Relaxed crystal structures

ScSiSe3 (P-31m), relaxed in r2SCAN:
{"group": "P-31m", "cell": {"a": 6.517, "c": 6.962}, "sites": [["Sc", "2c", "1/3", "2/3", 0], ["Si", "2e", 0, 0, 0.1612], ["Se", "6k", 0.339, 0, 0.2462]]}
